Relaxed surfaces of Ca2Au3Pb2 (R-3m)

Miller indices refer to the conventional cell with roughly a = 5.0 Å, c = 48.1 Å. A slab's termination, or an adsorbate's site, needn't be the most stable one. Unless it was free, the lattice is the bulk crystal's, which may come from another functional.

A (0 1 -1 14) slab (48 Au, 32 Ca and 32 Pb atoms), relaxed in RPBE with the first 56 atoms held:
112
Lattice="10.1084 0 0 0 26.2386 0 0 0 24.4823" pbc="T T F"
Pb 0 12.363 6.337
Pb 5.054 12.363 6.337
Pb 0 19.6 6.375
Pb 5.054 19.6 6.375
Au 2.527 14.168 6.649
Au 7.581 14.168 6.649
Ca 0 8.808 6.673
Ca 5.054 8.808 6.673
Au 2.527 10.766 6.725
Au 7.581 10.766 6.725
Au 2.527 6.953 6.947
Au 7.581 6.953 6.947
Ca 0 16.001 6.854
Ca 5.054 16.001 6.854
Pb 0 5.102 6.955
Pb 5.054 5.102 6.955
Ca 2.527 21.73 7.075
Ca 7.581 21.73 7.075
Au 2.527 3.301 7.176
Au 7.581 3.301 7.176
Ca 0 1.404 7.26
Ca 5.054 1.404 7.26
Au 2.527 18.509 7.378
Au 7.581 18.509 7.378
Au 2.527 25.662 7.422
Au 7.581 25.662 7.422
Pb 0 24.203 7.512
Pb 5.054 24.203 7.512
Au 0 10.88 9.072
Au 5.054 10.88 9.072
Pb 2.527 16.145 9.11
Pb 7.581 16.145 9.11
Au 0 21.672 9.061
Au 5.054 21.672 9.061
Pb 2.527 8.963 9.223
Pb 7.581 8.963 9.223
Au 0 7.123 9.348
Au 5.054 7.123 9.348
Ca 2.527 12.65 9.269
Ca 7.581 12.65 9.269
Au 0 3.429 9.596
Au 5.054 3.429 9.596
Ca 2.527 5.267 9.618
Ca 7.581 5.267 9.618
Ca 0 18.462 9.627
Ca 5.054 18.462 9.627
Pb 2.527 1.555 9.784
Pb 7.581 1.555 9.784
Au 0 25.951 9.997
Au 5.054 25.951 9.997
Au 0 15.126 10.158
Au 5.054 15.126 10.158
Ca 2.527 24.127 10.188
Ca 7.581 24.127 10.188
Pb 2.527 20.761 10.31
Pb 7.581 20.761 10.31
Pb 5.11 12.61 11.608
Pb 10.052 12.609 11.607
Ca 5.063 9.264 11.811
Ca 10.1 9.263 11.81
Au 2.527 18.268 11.81
Au 7.582 18.285 11.846
Au 2.527 7.434 11.977
Au 7.581 7.447 12.012
Pb 5.058 5.606 12.202
Pb 10.105 5.606 12.202
Ca 5.057 1.9 12.364
Ca 10.106 1.9 12.364
Au 2.527 3.718 12.383
Au 7.581 3.737 12.385
Ca 7.583 14.953 12.358
Ca 2.526 14.822 12.487
Au 2.527 0.032 12.622
Au 7.581 0.035 12.621
Au 2.527 11.54 12.612
Ca 5.057 20.765 12.703
Ca 10.106 20.765 12.703
Pb 0 24.452 12.761
Pb 5.055 24.451 12.761
Pb 0.02 17.255 12.867
Pb 5.035 17.252 12.861
Au 2.527 22.529 12.904
Au 7.581 22.531 12.914
Au 7.58 11.786 13.062
Pb 2.526 9.197 14.475
Pb 7.582 9.235 14.536
Au 5.067 7.757 14.564
Au 10.095 7.753 14.563
Ca 2.528 5.76 14.706
Ca 7.581 5.771 14.736
Au 0.012 14.958 14.683
Au 5.043 14.963 14.686
Au 5.059 3.858 14.81
Au 10.104 3.86 14.81
Ca 0.218 11.838 14.853
Ca 4.835 11.84 14.853
Au 0.003 0.243 15.036
Au 5.051 0.242 15.035
Pb 2.527 2.069 15.031
Pb 7.582 2.072 15.023
Ca 7.578 17.453 15.104
Ca 2.532 17.481 15.206
Au 5.073 19.3 15.329
Au 10.091 19.297 15.327
Au 0 22.671 15.273
Au 5.056 22.672 15.274
Ca 2.527 24.62 15.321
Ca 7.582 24.621 15.318
Pb 7.581 13.801 15.606
Pb 2.528 21.105 15.651
Pb 7.582 21.103 15.681
Pb 2.527 14.163 15.999

A (0 1 -1 14) slab with OH added as an adsorbate (48 Au, 32 Ca, 1 H, 1 O and 32 Pb atoms), relaxed in RPBE with the first 56 atoms held:
114
Lattice="10.1084 0 0 0 26.2386 0 0 0 24.4823" pbc="T T F"
Pb 0 12.363 6.337
Pb 5.054 12.363 6.337
Pb 0 19.6 6.375
Pb 5.054 19.6 6.375
Au 2.527 14.168 6.649
Au 7.581 14.168 6.649
Ca 0 8.808 6.673
Ca 5.054 8.808 6.673
Au 2.527 10.766 6.725
Au 7.581 10.766 6.725
Au 2.527 6.953 6.947
Au 7.581 6.953 6.947
Ca 0 16.001 6.854
Ca 5.054 16.001 6.854
Pb 0 5.102 6.955
Pb 5.054 5.102 6.955
Ca 2.527 21.73 7.075
Ca 7.581 21.73 7.075
Au 2.527 3.301 7.176
Au 7.581 3.301 7.176
Ca 0 1.404 7.26
Ca 5.054 1.404 7.26
Au 2.527 18.509 7.378
Au 7.581 18.509 7.378
Au 2.527 25.662 7.422
Au 7.581 25.662 7.422
Pb 0 24.203 7.512
Pb 5.054 24.203 7.512
Au 0 10.88 9.072
Au 5.054 10.88 9.072
Pb 2.527 16.145 9.11
Pb 7.581 16.145 9.11
Au 0 21.672 9.061
Au 5.054 21.672 9.061
Pb 2.527 8.963 9.223
Pb 7.581 8.963 9.223
Au 0 7.123 9.348
Au 5.054 7.123 9.348
Ca 2.527 12.65 9.269
Ca 7.581 12.65 9.269
Au 0 3.429 9.596
Au 5.054 3.429 9.596
Ca 2.527 5.267 9.618
Ca 7.581 5.267 9.618
Ca 0 18.462 9.627
Ca 5.054 18.462 9.627
Pb 2.527 1.555 9.784
Pb 7.581 1.555 9.784
Au 0 25.951 9.997
Au 5.054 25.951 9.997
Au 0 15.126 10.158
Au 5.054 15.126 10.158
Ca 2.527 24.127 10.188
Ca 7.581 24.127 10.188
Pb 2.527 20.761 10.31
Pb 7.581 20.761 10.31
Pb 5.068 12.656 11.674
Pb 10.095 12.658 11.675
Ca 5.069 9.271 11.784
Ca 10.094 9.271 11.785
Au 2.524 18.273 11.793
Au 7.584 18.285 11.876
Au 2.527 7.445 11.971
Au 7.582 7.426 11.984
Pb 0 5.615 12.205
Pb 5.055 5.615 12.205
Ca 7.579 14.974 12.321
Ca 5.057 1.902 12.365
Ca 10.107 1.901 12.365
Au 2.527 3.716 12.38
Au 7.582 3.735 12.382
Ca 2.528 14.929 12.379
Au 2.528 0.037 12.628
Au 7.582 0.042 12.617
Au 2.528 11.512 12.637
Ca 5.058 20.777 12.681
Ca 10.106 20.77 12.69
Pb 0 24.458 12.766
Pb 5.056 24.457 12.768
Au 7.581 11.697 12.886
Pb 0.045 17.271 12.928
Pb 5.011 17.279 12.922
Au 2.526 22.542 12.903
Au 7.583 22.539 12.906
Pb 2.527 9.212 14.495
Pb 7.581 9.208 14.491
Au 5.043 14.773 14.481
Au 10.105 14.759 14.478
Au 5.056 7.768 14.557
Au 10.106 7.768 14.558
Ca 2.528 5.771 14.703
Ca 7.581 5.767 14.726
Au 0 3.869 14.809
Au 5.056 3.866 14.81
Ca 0.024 11.625 14.871
Ca 5.029 11.626 14.869
Au 0.004 0.239 15.04
Au 5.053 0.246 15.042
Pb 2.527 2.067 15.027
Pb 7.584 2.071 15.018
Ca 7.574 17.42 15.09
Au 5.086 19.297 15.307
Au 10.087 19.274 15.314
Au 5.05 22.647 15.269
Au 0.01 22.663 15.272
Ca 2.533 24.613 15.32
Ca 7.58 24.614 15.313
Ca 2.543 17.363 15.446
Pb 7.574 13.748 15.547
Pb 2.522 21.063 15.611
Pb 7.593 21.077 15.637
Pb 2.528 13.887 15.733
O 2.54 15.924 17.082
H 2.007 15.78 17.877

A (0 1 -1 14) slab (48 Au, 32 Ca and 32 Pb atoms), relaxed in RPBE with the first 56 atoms held:
112
Lattice="10.1084 0 0 0 26.2386 0 0 0 24.4823" pbc="T T F"
Pb 0 12.363 6.337
Pb 5.054 12.363 6.337
Pb 0 19.6 6.375
Pb 5.054 19.6 6.375
Au 2.527 14.168 6.649
Au 7.581 14.168 6.649
Ca 0 8.808 6.673
Ca 5.054 8.808 6.673
Au 2.527 10.766 6.725
Au 7.581 10.766 6.725
Au 2.527 6.953 6.947
Au 7.581 6.953 6.947
Ca 0 16.001 6.854
Ca 5.054 16.001 6.854
Pb 0 5.102 6.955
Pb 5.054 5.102 6.955
Ca 2.527 21.73 7.075
Ca 7.581 21.73 7.075
Au 2.527 3.301 7.176
Au 7.581 3.301 7.176
Ca 0 1.404 7.26
Ca 5.054 1.404 7.26
Au 2.527 18.509 7.378
Au 7.581 18.509 7.378
Au 2.527 25.662 7.422
Au 7.581 25.662 7.422
Pb 0 24.203 7.512
Pb 5.054 24.203 7.512
Au 0 10.88 9.072
Au 5.054 10.88 9.072
Pb 2.527 16.145 9.11
Pb 7.581 16.145 9.11
Au 0 21.672 9.061
Au 5.054 21.672 9.061
Pb 2.527 8.963 9.223
Pb 7.581 8.963 9.223
Au 0 7.123 9.348
Au 5.054 7.123 9.348
Ca 2.527 12.65 9.269
Ca 7.581 12.65 9.269
Au 0 3.429 9.596
Au 5.054 3.429 9.596
Ca 2.527 5.267 9.618
Ca 7.581 5.267 9.618
Ca 0 18.462 9.627
Ca 5.054 18.462 9.627
Pb 2.527 1.555 9.784
Pb 7.581 1.555 9.784
Au 0 25.951 9.997
Au 5.054 25.951 9.997
Au 0 15.126 10.158
Au 5.054 15.126 10.158
Ca 2.527 24.127 10.188
Ca 7.581 24.127 10.188
Pb 2.527 20.761 10.31
Pb 7.581 20.761 10.31
Pb 0.003 12.635 11.66
Pb 5.051 12.634 11.658
Ca 0.001 9.272 11.794
Ca 5.053 9.272 11.794
Au 2.527 18.283 11.832
Au 7.581 18.283 11.833
Au 2.527 7.443 11.981
Au 7.582 7.447 11.977
Pb 0 5.616 12.211
Pb 5.054 5.616 12.211
Ca 0.001 1.903 12.365
Ca 5.053 1.903 12.365
Au 2.527 3.739 12.385
Au 7.581 3.733 12.384
Ca 2.528 14.938 12.351
Ca 7.581 14.929 12.355
Au 2.527 0.039 12.624
Au 7.581 0.041 12.624
Ca 0 20.756 12.702
Ca 5.054 20.757 12.704
Pb -0.001 24.447 12.759
Pb 5.055 24.446 12.758
Au 2.527 11.733 12.918
Au 7.581 11.709 12.876
Pb -0.001 17.256 12.863
Pb 5.055 17.256 12.863
Au 2.527 22.52 12.907
Au 7.582 22.522 12.907
Pb 2.529 9.205 14.475
Pb 7.58 9.206 14.469
Au 0 7.766 14.569
Au 5.054 7.759 14.568
Au -0.001 14.881 14.589
Au 5.054 14.883 14.592
Ca 2.525 5.768 14.727
Ca 7.583 5.766 14.72
Au 0.001 3.852 14.815
Au 5.053 3.857 14.814
Ca 5.064 11.679 14.896
Ca 10.099 11.675 14.897
Au -0.001 0.229 15.032
Au 5.055 0.225 15.031
Pb 2.529 2.066 15.023
Pb 7.58 2.066 15.023
Ca 2.527 17.412 15.11
Ca 7.581 17.41 15.12
Au 5.054 19.25 15.32
Au 0 19.252 15.32
Au 0 22.642 15.264
Au 5.054 22.648 15.267
Ca 2.525 24.601 15.311
Ca 7.583 24.601 15.312
Pb 2.527 13.803 15.611
Pb 7.581 13.816 15.632
Pb 2.529 21.063 15.654
Pb 7.579 21.063 15.654

A (0 1 -1 14) slab with CO2H added as an adsorbate (48 Au, 1 C, 32 Ca, 1 H, 2 O and 32 Pb atoms), relaxed in RPBE with the first 56 atoms held:
116
Lattice="10.1084 0 0 0 26.2386 0 0 0 24.4823" pbc="T T F"
Pb 0 12.363 6.337
Pb 5.054 12.363 6.337
Pb 0 19.6 6.375
Pb 5.054 19.6 6.375
Au 2.527 14.168 6.649
Au 7.581 14.168 6.649
Ca 0 8.808 6.673
Ca 5.054 8.808 6.673
Au 2.527 10.766 6.725
Au 7.581 10.766 6.725
Au 2.527 6.953 6.947
Au 7.581 6.953 6.947
Ca 0 16.001 6.854
Ca 5.054 16.001 6.854
Pb 0 5.102 6.955
Pb 5.054 5.102 6.955
Ca 2.527 21.73 7.075
Ca 7.581 21.73 7.075
Au 2.527 3.301 7.176
Au 7.581 3.301 7.176
Ca 0 1.404 7.26
Ca 5.054 1.404 7.26
Au 2.527 18.509 7.378
Au 7.581 18.509 7.378
Au 2.527 25.662 7.422
Au 7.581 25.662 7.422
Pb 0 24.203 7.512
Pb 5.054 24.203 7.512
Au 0 10.88 9.072
Au 5.054 10.88 9.072
Pb 2.527 16.145 9.11
Pb 7.581 16.145 9.11
Au 0 21.672 9.061
Au 5.054 21.672 9.061
Pb 2.527 8.963 9.223
Pb 7.581 8.963 9.223
Au 0 7.123 9.348
Au 5.054 7.123 9.348
Ca 2.527 12.65 9.269
Ca 7.581 12.65 9.269
Au 0 3.429 9.596
Au 5.054 3.429 9.596
Ca 2.527 5.267 9.618
Ca 7.581 5.267 9.618
Ca 0 18.462 9.627
Ca 5.054 18.462 9.627
Pb 2.527 1.555 9.784
Pb 7.581 1.555 9.784
Au 0 25.951 9.997
Au 5.054 25.951 9.997
Au 0 15.126 10.158
Au 5.054 15.126 10.158
Ca 2.527 24.127 10.188
Ca 7.581 24.127 10.188
Pb 2.527 20.761 10.31
Pb 7.581 20.761 10.31
Pb 5.058 12.685 11.721
Pb 10.106 12.676 11.716
Ca 0.002 9.274 11.775
Ca 5.051 9.279 11.776
Au 2.547 18.307 11.875
Au 7.551 18.317 11.88
Au 2.53 7.431 11.964
Au 7.577 7.437 11.965
Pb 5.055 5.605 12.215
Pb 10.107 5.613 12.213
Ca 2.51 15.013 12.337
Ca 7.6 15.025 12.332
Ca 0 1.887 12.364
Ca 5.053 1.905 12.369
Au 2.52 3.734 12.377
Au 7.587 3.731 12.378
Au 2.53 0.031 12.623
Au 7.577 0.033 12.626
Ca 0.005 20.764 12.698
Ca 5.051 20.753 12.69
Au 2.53 11.691 12.842
Au 7.58 11.688 12.843
Pb 10.107 24.432 12.814
Pb 5.054 24.471 12.754
Au 2.546 22.565 12.878
Au 7.565 22.558 12.873
Pb 5.051 17.271 12.965
Pb 10.099 17.369 12.969
Pb 2.537 9.183 14.445
Pb 7.571 9.191 14.45
Au 0.009 14.767 14.428
Au 5.063 14.781 14.54
Au 5.055 7.737 14.555
Au 10.107 7.779 14.566
Ca 2.515 5.756 14.722
Ca 7.592 5.757 14.722
Au 10.107 3.84 14.81
Au 5.053 3.866 14.819
Ca 0.02 11.542 14.903
Ca 5.039 11.557 14.91
Au 5.051 0.218 15.048
Pb 2.532 2.058 15.018
Pb 7.571 2.058 15.021
Au 10.103 0.267 15.057
Ca 2.479 17.321 15.328
Au 5.034 19.203 15.342
Au 10.092 22.539 15.26
Au 5.052 22.672 15.258
Ca 2.506 24.608 15.315
Ca 7.59 24.605 15.316
Ca 7.585 17.306 15.381
Pb 2.522 13.698 15.519
Pb 7.601 13.657 15.475
Au 0.031 19.308 15.466
Pb 2.546 21.036 15.527
Pb 7.536 21.025 15.508
C 9.944 17.796 17.034
O 8.902 17.182 17.346
O 1.043 17.169 17.438
H 0.805 16.32 17.883

A (0 1 -1 14) slab with CO2H added as an adsorbate (48 Au, 1 C, 32 Ca, 1 H, 2 O and 32 Pb atoms), relaxed in RPBE with the first 56 atoms held:
116
Lattice="10.1084 0 0 0 26.2386 0 0 0 24.4823" pbc="T T F"
Pb 0 12.363 6.337
Pb 5.054 12.363 6.337
Pb 0 19.6 6.375
Pb 5.054 19.6 6.375
Au 2.527 14.168 6.649
Au 7.581 14.168 6.649
Ca 0 8.808 6.673
Ca 5.054 8.808 6.673
Au 2.527 10.766 6.725
Au 7.581 10.766 6.725
Au 2.527 6.953 6.947
Au 7.581 6.953 6.947
Ca 0 16.001 6.854
Ca 5.054 16.001 6.854
Pb 0 5.102 6.955
Pb 5.054 5.102 6.955
Ca 2.527 21.73 7.075
Ca 7.581 21.73 7.075
Au 2.527 3.301 7.176
Au 7.581 3.301 7.176
Ca 0 1.404 7.26
Ca 5.054 1.404 7.26
Au 2.527 18.509 7.378
Au 7.581 18.509 7.378
Au 2.527 25.662 7.422
Au 7.581 25.662 7.422
Pb 0 24.203 7.512
Pb 5.054 24.203 7.512
Au 0 10.88 9.072
Au 5.054 10.88 9.072
Pb 2.527 16.145 9.11
Pb 7.581 16.145 9.11
Au 0 21.672 9.061
Au 5.054 21.672 9.061
Pb 2.527 8.963 9.223
Pb 7.581 8.963 9.223
Au 0 7.123 9.348
Au 5.054 7.123 9.348
Ca 2.527 12.65 9.269
Ca 7.581 12.65 9.269
Au 0 3.429 9.596
Au 5.054 3.429 9.596
Ca 2.527 5.267 9.618
Ca 7.581 5.267 9.618
Ca 0 18.462 9.627
Ca 5.054 18.462 9.627
Pb 2.527 1.555 9.784
Pb 7.581 1.555 9.784
Au 0 25.951 9.997
Au 5.054 25.951 9.997
Au 0 15.126 10.158
Au 5.054 15.126 10.158
Ca 2.527 24.127 10.188
Ca 7.581 24.127 10.188
Pb 2.527 20.761 10.31
Pb 7.581 20.761 10.31
Pb 5.057 12.613 11.638
Pb 10.106 12.609 11.656
Ca 0.001 9.227 11.846
Ca 5.054 9.242 11.804
Au 2.534 18.28 11.82
Au 7.579 18.282 11.823
Au 2.518 7.425 11.995
Au 7.59 7.424 11.993
Pb 0.001 5.515 12.074
Pb 5.052 5.573 12.057
Ca 5.055 1.861 12.381
Ca 10.1 1.917 12.353
Au 2.561 3.71 12.362
Au 7.545 3.721 12.365
Ca 2.53 14.923 12.363
Ca 7.581 14.929 12.358
Ca 10.107 20.778 12.591
Ca 5.053 20.819 12.719
Pb 5.051 24.434 12.731
Au 2.481 0.053 12.826
Pb 5.056 17.252 12.846
Pb 10.1 24.52 12.767
Au 7.612 0.041 12.854
Au 2.521 11.726 12.924
Au 7.588 11.739 12.943
Pb 0.003 17.271 12.854
Au 2.515 22.569 12.949
Au 7.593 22.581 12.961
Pb 2.715 9.18 14.465
Pb 7.399 9.179 14.462
Au 5.058 7.3 14.591
Au 0.003 14.911 14.598
Au 5.053 14.929 14.627
Ca 2.275 5.783 14.682
Ca 7.844 5.786 14.69
Au 5.073 4.261 14.788
Au 0.003 8.284 14.83
Ca 0.006 11.642 14.914
Ca 5.05 11.788 14.899
Au 5.054 0.072 15.024
Pb 2.721 2.188 15.03
Pb 7.394 2.191 15.028
Au 0 3.574 14.969
Au 0.08 0.392 15.103
Ca 2.49 17.433 15.107
Ca 7.626 17.431 15.103
Au 0.016 22.427 15.093
Au 5.059 19.195 15.273
Au 0.004 19.33 15.263
Au 5.06 22.887 15.389
Ca 2.443 24.618 15.507
Pb 7.601 13.848 15.637
Pb 2.509 13.853 15.65
Pb 7.44 21.085 15.649
Ca 7.677 24.644 15.58
Pb 2.683 21.09 15.674
C 10.004 25.591 16.991
O 8.963 25.18 17.535
O 1.105 25.252 17.633
H 0.881 24.713 18.428

A (0 1 -1 14) slab with CO2H added as an adsorbate (48 Au, 1 C, 32 Ca, 1 H, 2 O and 32 Pb atoms), relaxed in RPBE with the first 56 atoms held:
116
Lattice="10.1084 0 0 0 26.2386 0 0 0 24.4823" pbc="T T F"
Pb 0 12.363 6.337
Pb 5.054 12.363 6.337
Pb 0 19.6 6.375
Pb 5.054 19.6 6.375
Au 2.527 14.168 6.649
Au 7.581 14.168 6.649
Ca 0 8.808 6.673
Ca 5.054 8.808 6.673
Au 2.527 10.766 6.725
Au 7.581 10.766 6.725
Au 2.527 6.953 6.947
Au 7.581 6.953 6.947
Ca 0 16.001 6.854
Ca 5.054 16.001 6.854
Pb 0 5.102 6.955
Pb 5.054 5.102 6.955
Ca 2.527 21.73 7.075
Ca 7.581 21.73 7.075
Au 2.527 3.301 7.176
Au 7.581 3.301 7.176
Ca 0 1.404 7.26
Ca 5.054 1.404 7.26
Au 2.527 18.509 7.378
Au 7.581 18.509 7.378
Au 2.527 25.662 7.422
Au 7.581 25.662 7.422
Pb 0 24.203 7.512
Pb 5.054 24.203 7.512
Au 0 10.88 9.072
Au 5.054 10.88 9.072
Pb 2.527 16.145 9.11
Pb 7.581 16.145 9.11
Au 0 21.672 9.061
Au 5.054 21.672 9.061
Pb 2.527 8.963 9.223
Pb 7.581 8.963 9.223
Au 0 7.123 9.348
Au 5.054 7.123 9.348
Ca 2.527 12.65 9.269
Ca 7.581 12.65 9.269
Au 0 3.429 9.596
Au 5.054 3.429 9.596
Ca 2.527 5.267 9.618
Ca 7.581 5.267 9.618
Ca 0 18.462 9.627
Ca 5.054 18.462 9.627
Pb 2.527 1.555 9.784
Pb 7.581 1.555 9.784
Au 0 25.951 9.997
Au 5.054 25.951 9.997
Au 0 15.126 10.158
Au 5.054 15.126 10.158
Ca 2.527 24.127 10.188
Ca 7.581 24.127 10.188
Pb 2.527 20.761 10.31
Pb 7.581 20.761 10.31
Pb 5.065 12.679 11.713
Pb 10.107 12.66 11.697
Ca 5.047 9.28 11.778
Ca 10.105 9.27 11.78
Au 2.551 18.286 11.849
Au 7.58 18.318 11.868
Au 2.527 7.434 11.966
Au 7.57 7.44 11.969
Pb 5.049 5.607 12.218
Pb 10.101 5.614 12.209
Ca 2.509 14.988 12.331
Ca 7.614 15.013 12.337
Ca 5.047 1.905 12.362
Ca 10.1 1.886 12.367
Au 2.513 3.734 12.377
Au 7.581 3.736 12.379
Au 2.521 0.029 12.624
Au 7.572 0.028 12.622
Ca 5.051 20.749 12.67
Ca 0.002 20.734 12.784
Pb 10.101 24.421 12.783
Pb 5.045 24.465 12.76
Au 2.532 11.705 12.854
Au 7.584 11.709 12.871
Pb 5.075 17.27 12.92
Au 2.54 22.543 12.896
Au 7.57 22.539 12.877
Pb 10.105 17.354 12.965
Pb 2.521 9.187 14.447
Pb 7.582 9.198 14.456
Au 0.016 14.814 14.492
Au 5.066 14.81 14.538
Au 5.053 7.772 14.562
Au 10.102 7.752 14.565
Ca 2.53 5.758 14.721
Ca 7.564 5.76 14.725
Au 5.042 3.831 14.826
Au 10.098 3.87 14.802
Ca 0.034 11.586 14.9
Ca 5.028 11.575 14.911
Au 10.083 0.206 15.038
Au 5.03 0.258 15.046
Pb 2.493 2.057 15.015
Pb 7.584 2.056 15.018
Ca 2.548 17.35 15.179
Au 5.027 22.569 15.23
Au 5.029 19.269 15.317
Au 10.068 22.681 15.312
Ca 2.532 24.598 15.308
Ca 7.515 24.604 15.311
Ca 7.542 17.306 15.381
Pb 7.597 13.671 15.487
Pb 7.593 21.051 15.528
Pb 2.532 13.75 15.554
Au 0.053 19.114 15.551
Pb 2.421 21.016 15.563
C 9.584 17.994 17.342
O 8.496 17.387 17.5
O 0.384 17.913 18.358
H 10.084 17.364 19.07

A (0 1 -1 14) slab with CO2H added as an adsorbate (48 Au, 1 C, 32 Ca, 1 H, 2 O and 32 Pb atoms), relaxed in RPBE with the first 56 atoms held:
116
Lattice="10.1084 0 0 0 26.2386 0 0 0 24.4823" pbc="T T F"
Pb 0 12.363 6.337
Pb 5.054 12.363 6.337
Pb 0 19.6 6.375
Pb 5.054 19.6 6.375
Au 2.527 14.168 6.649
Au 7.581 14.168 6.649
Ca 0 8.808 6.673
Ca 5.054 8.808 6.673
Au 2.527 10.766 6.725
Au 7.581 10.766 6.725
Au 2.527 6.953 6.947
Au 7.581 6.953 6.947
Ca 0 16.001 6.854
Ca 5.054 16.001 6.854
Pb 0 5.102 6.955
Pb 5.054 5.102 6.955
Ca 2.527 21.73 7.075
Ca 7.581 21.73 7.075
Au 2.527 3.301 7.176
Au 7.581 3.301 7.176
Ca 0 1.404 7.26
Ca 5.054 1.404 7.26
Au 2.527 18.509 7.378
Au 7.581 18.509 7.378
Au 2.527 25.662 7.422
Au 7.581 25.662 7.422
Pb 0 24.203 7.512
Pb 5.054 24.203 7.512
Au 0 10.88 9.072
Au 5.054 10.88 9.072
Pb 2.527 16.145 9.11
Pb 7.581 16.145 9.11
Au 0 21.672 9.061
Au 5.054 21.672 9.061
Pb 2.527 8.963 9.223
Pb 7.581 8.963 9.223
Au 0 7.123 9.348
Au 5.054 7.123 9.348
Ca 2.527 12.65 9.269
Ca 7.581 12.65 9.269
Au 0 3.429 9.596
Au 5.054 3.429 9.596
Ca 2.527 5.267 9.618
Ca 7.581 5.267 9.618
Ca 0 18.462 9.627
Ca 5.054 18.462 9.627
Pb 2.527 1.555 9.784
Pb 7.581 1.555 9.784
Au 0 25.951 9.997
Au 5.054 25.951 9.997
Au 0 15.126 10.158
Au 5.054 15.126 10.158
Ca 2.527 24.127 10.188
Ca 7.581 24.127 10.188
Pb 2.527 20.761 10.31
Pb 7.581 20.761 10.31
Pb 0 12.696 11.741
Pb 5.054 12.697 11.746
Ca 0 9.277 11.768
Ca 5.054 9.277 11.771
Au 2.58 18.305 11.876
Au 7.528 18.305 11.876
Au 2.527 7.427 11.956
Au 7.581 7.427 11.956
Pb 0 5.609 12.213
Pb 5.054 5.609 12.213
Ca 2.527 15.041 12.34
Ca 7.582 15.041 12.34
Ca 0 1.904 12.365
Ca 5.054 1.906 12.37
Au 2.526 3.732 12.378
Au 7.582 3.732 12.378
Au 2.53 0.047 12.624
Au 7.579 0.047 12.624
Ca 0 20.886 12.553
Ca 5.054 20.742 12.715
Pb 5.054 24.469 12.744
Au 2.527 11.662 12.815
Au 7.581 11.662 12.815
Pb 0 24.489 12.786
Pb 0 17.369 12.93
Au 2.559 22.567 12.903
Au 7.55 22.567 12.903
Pb 5.054 17.27 13.08
Pb 2.533 9.178 14.442
Pb 7.575 9.178 14.442
Au 0 14.759 14.407
Au 5.054 14.693 14.518
Au 5.054 7.739 14.56
Au 0 7.772 14.56
Ca 2.513 5.757 14.721
Ca 7.596 5.757 14.721
Au 0 3.834 14.824
Au 5.054 3.884 14.815
Ca 0 11.489 14.91
Ca 5.054 11.489 14.92
Au 5.054 0.203 15.039
Pb 2.548 2.072 15.023
Pb 7.56 2.072 15.023
Au 0 0.293 15.069
Au 0 19.479 15.125
Au 0 22.589 15.224
Au 5.054 22.747 15.278
Ca 2.487 24.624 15.321
Ca 7.62 24.624 15.321
Au 5.054 19.165 15.361
Pb 2.507 13.613 15.452
Pb 7.601 13.614 15.452
Ca 2.277 17.288 15.509
Ca 7.831 17.288 15.509
Pb 2.617 21.045 15.566
Pb 7.49 21.046 15.566
O 1.136 17.047 17.439
O 8.972 17.047 17.439
C 0 16.963 17.998
H 0 16.796 19.097
